Relaxed structures from a DFT study of I on Se's site in free-standing monolayer InSe

They can include metastable forms and reference structures, such as a clean host or a free molecule. Learned potentials proposed many of the starting structures, and made any amorphous part.

A slab (IIn72Se71, charge +1), relaxed in HSE06:
144
Lattice="24.2335 0 0 -12.1167 20.9868 0 0 0 21" pbc="T T F"
Se 0 2.332 7.822
Se 4.063 2.325 7.783
Se 8.086 2.33 7.792
Se 12.117 2.329 7.791
Se 16.149 2.33 7.791
Se 20.172 2.325 7.782
Se 6.064 5.833 7.794
Se 10.1 5.83 7.79
Se 14.134 5.83 7.79
Se 18.17 5.832 7.794
Se -2.025 5.853 7.783
Se 2.026 5.853 7.783
Se -4.041 9.334 7.792
Se 0 9.334 7.797
Se 4.041 9.335 7.792
Se 8.079 9.329 7.79
Se 12.117 9.327 7.79
Se 16.155 9.329 7.79
Se -6.056 12.826 7.791
Se -2.019 12.827 7.795
Se 2.019 12.827 7.795
Se 6.057 12.826 7.792
Se 10.097 12.823 7.791
Se 14.137 12.823 7.79
Se -8.072 16.318 7.792
Se -4.037 16.322 7.795
Se 0 16.323 7.794
Se 4.037 16.322 7.795
Se 8.073 16.318 7.792
Se 12.117 16.317 7.794
Se -10.08 19.804 7.784
Se -6.052 19.817 7.797
Se -2.018 19.819 7.795
Se 2.018 19.819 7.795
Se 6.053 19.817 7.797
Se 10.081 19.804 7.784
In 8.088 -0.001 9.049
In 12.117 0 9.05
In 16.146 -0.001 9.049
In 2.052 3.516 8.974
In 6.085 3.506 9.044
In 10.106 3.502 9.046
In 14.128 3.501 9.046
In 18.15 3.506 9.044
In 22.182 3.516 8.974
In 0 7.011 9.039
In 4.059 7.014 9.044
In 8.09 7.003 9.046
In 12.117 6.999 9.046
In 16.144 7.003 9.046
In 20.175 7.014 9.044
In -2.024 10.502 9.05
In 2.024 10.502 9.05
In 6.066 10.498 9.046
In 10.1 10.492 9.046
In 14.134 10.492 9.046
In 18.168 10.498 9.046
In -4.039 13.991 9.05
In 8.077 13.982 9.046
In 12.117 13.977 9.047
In 16.157 13.982 9.046
In -6.053 17.48 9.049
In 6.053 17.48 9.05
In 10.092 17.462 9.045
In 14.142 17.462 9.045
In -8.064 20.979 9.04
In 8.064 20.979 9.04
In 12.117 20.95 8.977
In 0 13.994 9.05
In 4.039 13.991 9.05
In -2.017 17.487 9.05
In 2.017 17.487 9.05
In 12.117 -0.001 11.849
In 6.117 3.509 11.846
In 10.112 3.503 11.845
In 14.122 3.503 11.845
In 18.117 3.509 11.846
In 2.262 3.637 11.761
In 21.972 3.637 11.761
In 0 7.014 11.836
In 4.078 7.04 11.846
In 8.095 7.006 11.846
In 12.117 7 11.846
In 16.139 7.005 11.846
In 20.156 7.04 11.846
In -2.022 10.504 11.848
In 2.023 10.504 11.849
In 6.07 10.503 11.846
In 10.101 10.491 11.846
In 14.133 10.491 11.846
In 18.164 10.503 11.846
In -4.038 13.991 11.849
In 0 13.995 11.849
In 4.039 13.991 11.85
In 8.075 13.976 11.846
In 12.117 13.971 11.846
In 16.159 13.976 11.846
In 10.079 17.433 11.847
In 14.155 17.433 11.847
In -6.05 17.48 11.848
In -2.016 17.487 11.849
In 2.017 17.487 11.849
In 6.051 17.48 11.849
In 12.117 20.71 11.763
In -8.061 20.977 11.837
In -4.027 20.984 11.848
In 4.028 20.984 11.848
In 8.062 20.977 11.837
Se 4.078 2.331 13.108
Se 8.098 2.328 13.11
Se 12.117 2.33 13.107
Se 16.136 2.328 13.11
Se 20.156 2.331 13.107
Se 6.07 5.836 13.102
Se 10.102 5.83 13.104
Se 14.132 5.83 13.103
Se 18.164 5.836 13.101
Se -2.038 5.863 13.107
Se 2.039 5.863 13.107
Se -4.046 9.346 13.11
Se 0 9.326 13.1
Se 4.046 9.346 13.11
Se 8.081 9.331 13.104
Se 12.117 9.327 13.103
Se 16.153 9.331 13.103
Se -6.057 12.826 13.107
Se -2.018 12.827 13.106
Se 2.019 12.827 13.106
Se 6.057 12.826 13.107
Se 10.096 12.821 13.104
Se 14.138 12.821 13.104
Se -8.065 16.307 13.11
Se -4.036 16.323 13.106
Se 0 16.323 13.107
Se 4.037 16.323 13.106
Se 8.066 16.308 13.111
Se 12.117 16.31 13.103
Se -10.076 19.787 13.107
Se -6.058 19.821 13.1
Se -2.017 19.819 13.106
Se 2.018 19.819 13.106
Se 6.059 19.821 13.1
Se 10.077 19.788 13.107
I 0.001 2.331 13.218

A slab (IIn72Se71, net moment 1 μB), relaxed in HSE06:
144
Lattice="24.2335 0 0 -12.1167 20.9868 0 0 0 21" pbc="T T F"
Se -9.99 19.773 7.416
Se 9.99 19.773 7.415
Se 10.092 12.815 7.544
Se 14.141 12.815 7.543
Se -8.052 16.297 7.539
Se 8.053 16.297 7.542
Se 12.117 16.32 7.529
Se -0.001 2.256 7.634
Se 8.069 2.333 7.59
Se 12.117 2.331 7.584
Se 16.165 2.333 7.593
Se 6.056 5.82 7.588
Se 10.095 5.825 7.577
Se 14.138 5.825 7.577
Se 18.177 5.82 7.589
Se -4.027 9.307 7.583
Se 0 9.301 7.604
Se 4.027 9.307 7.583
Se 8.073 9.318 7.569
Se 12.117 9.319 7.559
Se 16.161 9.318 7.568
Se -6.044 12.808 7.557
Se -2.014 12.808 7.578
Se 2.015 12.808 7.578
Se 6.045 12.808 7.559
Se -4.025 16.313 7.561
Se 0.001 16.316 7.572
Se 4.026 16.313 7.564
Se -6.036 19.819 7.571
Se -2.014 19.821 7.576
Se 2.016 19.821 7.578
Se 6.037 19.819 7.574
Se 4.015 2.341 7.657
Se 20.218 2.341 7.66
Se -2.006 5.782 7.682
Se 2.006 5.782 7.679
In 12.116 20.75 8.706
In 10.096 3.496 8.835
In 14.137 3.497 8.836
In 8.079 6.994 8.832
In 12.117 6.995 8.824
In 16.154 6.994 8.832
In -6.053 10.485 8.821
In -2.019 10.485 8.844
In 2.019 10.485 8.844
In 6.053 10.485 8.821
In 10.098 10.493 8.809
In 14.136 10.493 8.809
In -8.071 13.977 8.802
In -4.036 13.984 8.819
In 0 13.986 8.828
In 4.037 13.983 8.82
In 8.071 13.977 8.804
In 12.117 13.99 8.786
In -10.08 17.494 8.76
In -6.051 17.476 8.808
In -2.017 17.485 8.824
In 2.018 17.485 8.826
In 6.052 17.476 8.811
In 10.082 17.496 8.761
In -8.084 20.943 8.817
In 8.085 20.943 8.819
In -4.031 20.982 8.836
In 0 20.983 8.836
In 4.032 20.982 8.839
In -1.962 3.431 8.907
In 1.962 3.431 8.905
In 6.066 3.502 8.862
In 18.167 3.503 8.865
In 0.001 6.996 8.898
In 4.052 6.988 8.855
In 20.181 6.989 8.856
In 0.007 0.027 11.528
In 10.101 3.498 11.634
In 14.132 3.498 11.636
In 4.085 7.046 11.648
In 8.09 7.002 11.632
In 12.116 7 11.623
In 16.143 7.003 11.632
In 20.147 7.047 11.649
In -6.071 10.514 11.62
In -2.024 10.508 11.644
In 2.025 10.508 11.644
In 6.072 10.514 11.62
In 10.103 10.502 11.608
In 14.13 10.502 11.608
In -8.083 13.997 11.6
In -4.044 13.998 11.618
In 0.001 14 11.627
In 4.045 13.998 11.62
In 8.084 13.998 11.602
In 12.117 13.996 11.583
In -10.101 17.509 11.563
In -6.064 17.483 11.607
In -2.021 17.49 11.623
In 2.022 17.49 11.625
In 6.065 17.484 11.611
In 10.103 17.512 11.564
In -8.107 20.954 11.619
In -4.04 20.984 11.633
In 0.001 20.984 11.634
In 4.042 20.984 11.637
In 8.108 20.955 11.621
In 6.084 3.507 11.659
In 18.149 3.507 11.662
In 2.101 3.563 11.718
In 22.129 3.566 11.719
In 0 7.027 11.69
Se -8.09 16.324 12.843
Se 8.092 16.326 12.846
Se 12.117 16.333 12.813
Se 4.069 2.303 12.911
Se 8.092 2.326 12.901
Se 12.116 2.33 12.889
Se 16.141 2.327 12.904
Se 20.163 2.304 12.913
Se 6.078 5.842 12.908
Se 10.104 5.832 12.885
Se 14.129 5.833 12.885
Se 18.155 5.843 12.91
Se -2.069 5.91 12.929
Se 2.069 5.908 12.928
Se 8.087 9.339 12.873
Se 12.117 9.334 12.868
Se 16.146 9.34 12.872
Se -4.058 9.368 12.902
Se 0 9.364 12.919
Se 4.058 9.367 12.901
Se -6.068 12.84 12.871
Se -2.023 12.842 12.883
Se 2.024 12.842 12.883
Se 6.068 12.84 12.873
Se 10.105 12.833 12.854
Se 14.129 12.834 12.853
Se -4.043 16.327 12.871
Se 0 16.329 12.879
Se 4.044 16.327 12.874
Se -10.116 19.8 12.864
Se -6.066 19.814 12.867
Se -2.02 19.818 12.885
Se 2.02 19.818 12.887
Se 6.068 19.814 12.87
Se 10.122 19.806 12.861
I -0.002 2.712 13.585

A slab (IIn72Se71, net moment 1 μB), relaxed in HSE06:
144
Lattice="24.2335 0 0 -12.1167 20.9868 0 0 0 21" pbc="T T F"
Se 0 2.332 7.819
Se 4.067 2.323 7.78
Se 8.088 2.329 7.79
Se 12.117 2.329 7.79
Se 16.146 2.329 7.79
Se 20.167 2.323 7.78
Se 6.065 5.833 7.793
Se 10.1 5.83 7.79
Se 14.134 5.83 7.79
Se 18.169 5.833 7.793
Se -2.026 5.857 7.781
Se 2.026 5.858 7.78
Se -4.042 9.337 7.791
Se 0 9.337 7.796
Se 4.042 9.337 7.791
Se 8.079 9.33 7.79
Se 12.117 9.327 7.789
Se 16.154 9.33 7.79
Se -6.056 12.827 7.791
Se -2.019 12.829 7.795
Se 2.019 12.829 7.795
Se 6.056 12.827 7.791
Se 10.096 12.823 7.79
Se 14.137 12.823 7.79
Se -8.071 16.316 7.791
Se -4.036 16.322 7.795
Se 0 16.323 7.794
Se 4.036 16.322 7.795
Se 8.071 16.316 7.791
Se 12.117 16.316 7.794
Se -10.077 19.802 7.782
Se -6.05 19.816 7.796
Se -2.017 19.818 7.795
Se 2.017 19.818 7.794
Se 6.05 19.816 7.796
Se 10.077 19.802 7.782
In 8.088 -0.001 9.049
In 12.117 0 9.049
In 16.145 -0.001 9.048
In 2.053 3.517 8.969
In 6.085 3.505 9.042
In 10.106 3.501 9.045
In 14.128 3.501 9.045
In 18.149 3.505 9.042
In 22.181 3.516 8.969
In 0 7.013 9.038
In 4.059 7.015 9.043
In 8.09 7.003 9.046
In 12.117 6.999 9.045
In 16.143 7.003 9.046
In 20.175 7.015 9.043
In -2.024 10.503 9.049
In 2.024 10.503 9.049
In 6.066 10.499 9.045
In 10.1 10.492 9.045
In 14.133 10.492 9.045
In 18.168 10.499 9.045
In 4.039 13.991 9.05
In 8.076 13.982 9.046
In 12.117 13.977 9.046
In 16.157 13.982 9.046
In -6.052 17.48 9.049
In 6.052 17.48 9.049
In 10.09 17.462 9.044
In 14.143 17.462 9.043
In 12.117 20.949 8.972
In -8.063 20.978 9.038
In 8.063 20.978 9.038
In -4.039 13.991 9.05
In 0 13.994 9.051
In -2.017 17.487 9.05
In 2.017 17.487 9.05
In 6.117 3.509 11.848
In 10.112 3.503 11.847
In 14.122 3.502 11.847
In 18.117 3.509 11.848
In 2.263 3.638 11.761
In 21.972 3.638 11.762
In 0 7.015 11.839
In 4.078 7.04 11.848
In 8.095 7.005 11.848
In 12.117 7 11.847
In 16.139 7.005 11.848
In 20.156 7.04 11.848
In 6.07 10.504 11.847
In 10.101 10.491 11.847
In 14.133 10.491 11.847
In 18.164 10.504 11.847
In 8.075 13.977 11.848
In 12.117 13.972 11.848
In 16.159 13.976 11.848
In 10.078 17.434 11.849
In 14.155 17.434 11.849
In 12.117 20.71 11.764
In -8.06 20.977 11.839
In 8.061 20.977 11.839
In 12.117 -0.001 11.851
In -2.022 10.505 11.851
In 2.023 10.505 11.851
In -4.038 13.991 11.852
In 0 13.995 11.852
In 4.038 13.992 11.852
In -6.05 17.481 11.851
In -2.016 17.487 11.852
In 2.016 17.487 11.852
In 6.05 17.48 11.851
In -4.027 20.983 11.85
In 4.027 20.983 11.85
Se 4.081 2.33 13.109
Se 8.099 2.328 13.111
Se 12.117 2.33 13.109
Se 16.134 2.328 13.111
Se 20.153 2.33 13.109
Se 6.07 5.837 13.103
Se 10.102 5.831 13.105
Se 14.132 5.831 13.105
Se 18.163 5.836 13.103
Se -2.038 5.866 13.109
Se 2.039 5.866 13.109
Se -4.046 9.347 13.112
Se 0 9.329 13.102
Se 4.047 9.348 13.112
Se 8.081 9.331 13.105
Se 12.117 9.327 13.105
Se 16.152 9.331 13.105
Se -6.057 12.826 13.109
Se -2.018 12.828 13.109
Se 2.018 12.829 13.109
Se 6.057 12.826 13.109
Se 10.096 12.821 13.105
Se 14.138 12.821 13.105
Se -8.064 16.307 13.112
Se -4.035 16.322 13.108
Se 0 16.323 13.109
Se 4.035 16.322 13.108
Se 8.064 16.307 13.112
Se 12.117 16.309 13.104
Se -10.074 19.786 13.109
Se -6.056 19.82 13.102
Se -2.017 19.818 13.108
Se 2.017 19.818 13.108
Se 6.056 19.82 13.102
Se 10.075 19.786 13.109
I 0.001 2.332 13.22

A slab (IIn72Se71, charge -1), relaxed in r2SCAN+rVV10:
144
Lattice="24.0428 0 0 -12.0214 20.8217 0 0 0 21" pbc="T T F"
Se 16.007 2.303 7.141
Se 20.004 2.273 7.057
Se -1.978 5.795 7.12
Se 7.994 16.181 7.142
Se 5.969 19.641 7.133
Se -9.995 19.681 7.122
Se 9.966 19.657 7.057
Se 0.017 2.322 7.232
Se 7.993 2.319 7.195
Se 12.007 2.31 7.167
Se 6.023 5.79 7.188
Se 10.028 5.79 7.183
Se 14.036 5.787 7.163
Se 18.049 5.776 7.156
Se -4.003 9.241 7.188
Se 0.01 9.228 7.193
Se 4.001 9.232 7.194
Se 8.025 9.259 7.183
Se 12.037 9.263 7.175
Se 16.042 9.255 7.183
Se -6.02 12.719 7.2
Se -2.014 12.709 7.184
Se 1.989 12.695 7.192
Se 6.001 12.713 7.166
Se 10.026 12.732 7.164
Se 14.032 12.735 7.183
Se -8.024 16.205 7.19
Se -4.026 16.193 7.185
Se -0.027 16.179 7.179
Se 3.973 16.169 7.156
Se 12.022 16.212 7.156
Se 1.965 19.648 7.156
Se -6.029 19.687 7.193
Se -2.037 19.666 7.193
Se 3.915 2.374 7.401
Se 2.009 5.673 7.4
In 18.058 3.431 8.389
In 14.025 3.466 8.43
In -3.965 6.901 8.44
In 12.042 6.946 8.447
In 16.056 6.927 8.439
In 10.033 10.425 8.446
In 3.996 13.866 8.446
In 8.011 13.882 8.43
In 12.023 13.911 8.44
In 1.983 17.339 8.439
In 5.988 17.338 8.413
In -10.033 17.407 8.441
In 9.997 17.393 8.39
In -0.019 20.819 8.446
In 3.984 20.808 8.413
In 8.001 20.814 8.384
In 7.986 0.009 8.48
In 6.018 3.499 8.504
In 10.012 3.47 8.451
In 21.964 3.471 8.45
In -0.034 6.921 8.501
In 4.036 6.933 8.503
In 8.024 6.946 8.462
In -5.994 10.399 8.469
In -1.996 10.389 8.459
In 1.998 10.382 8.479
In 6.008 10.406 8.451
In 14.042 10.42 8.454
In -8.016 13.901 8.47
In -4.012 13.878 8.46
In -0.013 13.866 8.458
In -2.024 17.347 8.458
In -6.025 17.369 8.459
In -8.048 20.801 8.501
In 11.982 20.756 8.451
In 1.85 3.382 8.771
In 23.744 0.425 11.22
In 22.257 3 11.219
In 18.086 3.428 11.176
In 10.055 3.474 11.235
In 14.05 3.465 11.213
In -3.881 6.782 11.227
In 16.08 6.922 11.223
In 8.054 6.963 11.248
In 12.063 6.952 11.23
In -1.994 10.376 11.244
In 6.033 10.441 11.235
In 10.048 10.44 11.23
In 14.054 10.427 11.239
In -4.015 13.876 11.244
In -0.017 13.863 11.243
In 3.995 13.865 11.23
In 8.023 13.905 11.213
In 12.032 13.934 11.224
In -2.028 17.346 11.243
In 1.982 17.339 11.225
In 5.984 17.329 11.197
In -6.035 17.377 11.245
In 10.008 17.419 11.177
In -10.093 17.537 11.228
In -0.02 20.818 11.23
In 3.974 20.809 11.197
In 7.95 20.784 11.186
In 3.952 0.028 11.282
In 7.98 0.012 11.267
In 6.101 3.519 11.272
In -0.003 6.878 11.281
In 4.096 6.995 11.271
In -5.973 10.372 11.254
In 1.997 10.375 11.266
In -8.028 13.933 11.254
In 1.993 3.464 11.637
Se -1.911 5.487 12.436
Se -10.228 19.892 12.436
Se 20.018 2.245 12.488
Se 8.082 2.323 12.546
Se 12.053 2.311 12.504
Se 16.048 2.3 12.464
Se 18.075 5.733 12.473
Se 10.063 5.795 12.506
Se 14.061 5.778 12.494
Se -3.97 9.15 12.487
Se -0.01 9.222 12.54
Se 16.045 9.237 12.51
Se 4.05 9.308 12.545
Se 8.047 9.287 12.506
Se 12.046 9.268 12.505
Se -6.023 12.717 12.506
Se -2.019 12.702 12.516
Se 1.992 12.71 12.512
Se 14.019 12.747 12.51
Se 6.025 12.753 12.503
Se 10.031 12.758 12.494
Se -4.034 16.192 12.516
Se -0.019 16.184 12.508
Se 3.985 16.179 12.495
Se 8.013 16.218 12.464
Se -8.086 16.279 12.487
Se 11.998 16.256 12.475
Se 5.951 19.631 12.471
Se -6.043 19.671 12.542
Se -2.021 19.662 12.512
Se 1.98 19.653 12.495
Se 9.95 19.683 12.489
Se 4.179 2.319 12.579
Se 6.081 5.824 12.569
Se 2.096 5.93 12.577
I 0.571 2.656 13.943

A slab (IIn72Se71, charge -1), relaxed in r2SCAN+rVV10:
144
Lattice="24.0428 0 0 -12.0214 20.8217 0 0 0 21" pbc="T T F"
Se -0.196 2.202 7.553
Se 15.985 2.31 7.939
Se 19.951 2.3 7.885
Se -1.995 5.809 7.938
Se 18.014 5.791 7.926
Se -4.004 9.262 7.943
Se -8.006 16.193 7.943
Se 7.99 16.158 7.939
Se 12.019 16.175 7.926
Se 5.967 19.639 7.92
Se 9.964 19.598 7.885
Se -9.992 19.661 7.938
Se 3.975 2.336 7.995
Se 7.976 2.327 8.006
Se 11.986 2.318 7.991
Se 2.006 5.74 7.998
Se 9.99 5.777 8.017
Se 14.004 5.785 7.967
Se 4 9.211 8.007
Se 7.995 9.233 8.018
Se 12.007 9.245 7.978
Se 0.012 9.255 7.992
Se 16.022 9.257 7.952
Se -6.009 12.725 7.952
Se -2.002 12.723 7.96
Se 2.001 12.704 7.994
Se 5.997 12.69 7.992
Se 10.009 12.705 7.967
Se 14.024 12.717 7.952
Se -4.007 16.195 7.96
Se -0.009 16.189 7.969
Se 3.99 16.174 7.963
Se -6.003 19.673 7.99
Se -2.022 19.671 7.993
Se 1.978 19.659 7.963
Se 5.976 5.764 8.111
In 24.001 0.055 9.028
In 22.065 3.408 9.029
In 4.009 0.052 9.246
In 13.999 3.469 9.239
In 17.994 3.474 9.195
In 0.046 6.914 9.248
In 16.019 6.94 9.222
In 20.031 6.937 9.2
In -6.007 10.408 9.221
In -1.995 10.405 9.237
In 14.017 10.406 9.233
In -8.014 13.885 9.221
In -4.003 13.882 9.231
In -0.002 13.873 9.246
In 8 13.859 9.239
In 12.017 13.874 9.222
In 1.994 17.345 9.238
In 5.999 17.336 9.215
In 10.002 17.317 9.196
In 14.02 17.35 9.2
In -6.011 17.36 9.237
In -2.011 17.352 9.246
In 3.989 20.819 9.215
In 7.988 20.806 9.154
In 8.001 0.035 9.278
In 12.005 0.002 9.255
In 1.701 3.29 9.265
In 9.965 3.454 9.283
In 7.991 6.927 9.322
In 12.002 6.932 9.26
In 2.028 10.38 9.279
In 5.97 10.371 9.283
In 10.001 10.398 9.26
In 4.001 13.865 9.256
In 5.911 3.449 9.388
In 3.937 6.862 9.389
In 3.064 4.082 11.598
In 21.986 3.531 11.827
In 12.048 20.742 11.825
In 20.041 0.002 11.937
In 12.031 0 12.04
In 16.038 0.003 12
In 4.038 0.072 12.033
In 14.043 3.472 12.021
In 18.025 3.482 11.977
In 0.078 6.929 12.034
In 12.026 6.939 12.044
In 16.034 6.942 12.006
In -4.011 6.958 11.981
In -6.004 10.412 12.006
In -1.989 10.416 12.019
In 10.019 10.415 12.044
In 14.027 10.412 12.017
In -8.009 13.886 12.005
In -4 13.884 12.015
In 0 13.886 12.029
In 4.012 13.888 12.04
In 8.025 13.895 12.021
In 12.026 13.885 12.007
In -10.005 17.339 11.981
In -1.999 17.348 12.029
In 10.026 17.339 11.977
In -5.998 17.36 12.019
In 2.008 17.353 12.023
In 6.018 17.357 12
In 8.029 0.014 12.071
In 10.041 3.458 12.071
In 8.028 6.948 12.101
In 2.024 10.415 12.072
In 6.012 10.435 12.072
In 6.112 3.422 12.17
In 4.016 7.052 12.172
Se 20.064 2.325 13.193
Se -2.013 5.762 13.212
Se -10.04 19.668 13.212
Se 10.042 19.683 13.194
Se 12.073 2.308 13.321
Se 16.056 2.313 13.282
Se 10.054 5.78 13.347
Se 14.047 5.785 13.3
Se 18.041 5.785 13.27
Se -4.007 9.253 13.282
Se -0.012 9.267 13.307
Se 8.03 9.286 13.347
Se 12.035 9.262 13.309
Se 16.036 9.255 13.284
Se -6.01 12.724 13.282
Se -2.008 12.73 13.301
Se 10.031 12.742 13.3
Se 14.03 12.73 13.284
Se 2 12.754 13.318
Se 6.033 12.771 13.321
Se -8.014 16.195 13.282
Se -4.003 16.187 13.3
Se 0.009 16.199 13.305
Se 4.022 16.215 13.296
Se 8.028 16.218 13.282
Se 12.027 16.202 13.27
Se -6.004 19.647 13.307
Se -1.978 19.646 13.318
Se 2.029 19.666 13.296
Se 6.038 19.68 13.258
Se 4.086 2.262 13.431
Se 8.143 2.267 13.445
I 0.069 2.35 13.364
Se 6.049 5.805 13.384
Se 1.999 5.876 13.432
Se 4.032 9.388 13.447

A slab (IIn72Se71, charge -1), relaxed in HSE06:
144
Lattice="24.2335 0 0 -12.1167 20.9868 0 0 0 21" pbc="T T F"
Se 16.134 2.318 7.149
Se 20.161 2.29 7.073
Se -1.992 5.837 7.134
Se 8.055 16.311 7.149
Se -10.077 19.841 7.133
Se 6.013 19.795 7.14
Se 10.044 19.812 7.072
Se 0.029 2.349 7.232
Se 8.06 2.336 7.195
Se 12.104 2.327 7.169
Se 6.073 5.838 7.19
Se 10.11 5.837 7.184
Se 14.149 5.832 7.17
Se 18.192 5.819 7.168
Se -4.035 9.308 7.206
Se 0.007 9.3 7.202
Se 4.034 9.31 7.196
Se 8.09 9.335 7.184
Se 12.134 9.337 7.18
Se 16.169 9.328 7.191
Se -6.068 12.82 7.208
Se -2.034 12.808 7.192
Se 2.001 12.796 7.196
Se 6.047 12.816 7.169
Se 10.106 12.835 7.17
Se 14.144 12.837 7.191
Se -8.092 16.336 7.205
Se -4.061 16.319 7.192
Se -0.031 16.305 7.184
Se 4.002 16.297 7.161
Se 12.116 16.342 7.168
Se -6.078 19.841 7.2
Se -2.054 19.819 7.196
Se 1.978 19.802 7.161
Se 3.954 2.393 7.402
Se 2.03 5.726 7.402
In 10.093 3.499 8.43
In 14.135 3.492 8.413
In 18.197 3.458 8.38
In 22.15 3.49 8.438
In -3.995 6.949 8.433
In 8.09 7.003 8.44
In 12.137 7.001 8.428
In 16.182 6.983 8.427
In -2.012 10.472 8.45
In 6.057 10.49 8.43
In 10.112 10.509 8.428
In 14.153 10.503 8.439
In -4.046 13.987 8.449
In -0.017 13.974 8.442
In 4.024 13.974 8.427
In 8.072 13.993 8.413
In 12.119 14.021 8.426
In -6.074 17.506 8.449
In -2.043 17.483 8.442
In 1.994 17.475 8.422
In 6.031 17.474 8.398
In 10.074 17.528 8.38
In -10.116 17.55 8.432
In 12.077 20.935 8.437
In -0.022 20.983 8.427
In 4.012 20.971 8.398
In 8.057 20.975 8.374
In 8.05 0.008 8.461
In 6.071 3.527 8.484
In -0.03 6.975 8.488
In 4.071 6.992 8.484
In -6.043 10.482 8.458
In 2.013 10.465 8.462
In -8.08 14.01 8.458
In -8.111 20.971 8.487
In 1.878 3.416 8.753
In 23.912 0.418 11.223
In 22.415 3.01 11.223
In 10.134 3.502 11.228
In 14.156 3.491 11.21
In 18.216 3.452 11.18
In -3.916 6.83 11.233
In 8.12 7.02 11.239
In 12.157 7.007 11.225
In 16.205 6.977 11.224
In -2.013 10.456 11.248
In 6.081 10.523 11.228
In 10.127 10.523 11.225
In 14.164 10.51 11.238
In -4.05 13.985 11.246
In -0.021 13.971 11.24
In 4.023 13.974 11.225
In 8.082 14.012 11.21
In 12.125 14.044 11.224
In -6.087 17.513 11.247
In -2.048 17.481 11.24
In 1.992 17.474 11.22
In 6.025 17.464 11.195
In 10.078 17.547 11.18
In -10.179 17.678 11.232
In 8.004 20.944 11.19
In -0.023 20.982 11.225
In 4 20.971 11.196
In 3.98 0.03 11.281
In 8.045 0.01 11.261
In 6.157 3.546 11.266
In -0.003 6.93 11.282
In 4.13 7.057 11.267
In -6.023 10.456 11.256
In 2.012 10.46 11.262
In -8.093 14.041 11.256
In 2.047 3.514 11.634
Se 16.163 2.314 12.444
Se -1.927 5.532 12.416
Se 8.066 16.339 12.443
Se -10.309 20.05 12.416
Se 8.15 2.34 12.518
Se 12.143 2.328 12.477
Se 20.158 2.256 12.472
Se 10.142 5.841 12.478
Se 14.169 5.823 12.469
Se 18.212 5.777 12.455
Se 6.133 5.873 12.538
Se -4.005 9.223 12.465
Se -0.009 9.296 12.517
Se 12.139 9.34 12.48
Se 16.17 9.31 12.489
Se 4.082 9.386 12.519
Se 8.11 9.361 12.478
Se -6.072 12.818 12.488
Se -2.037 12.802 12.495
Se 2.005 12.812 12.487
Se 14.128 12.847 12.489
Se 6.068 12.851 12.477
Se 10.108 12.857 12.469
Se -4.068 16.32 12.495
Se -0.024 16.31 12.484
Se 4.01 16.305 12.47
Se -8.152 16.405 12.465
Se 12.089 16.382 12.455
Se -6.091 19.829 12.516
Se -2.039 19.816 12.487
Se 1.989 19.805 12.47
Se 5.99 19.781 12.451
Se 10.014 19.827 12.471
Se 4.227 2.338 12.559
Se 2.119 5.989 12.559
I 0.631 2.696 13.928
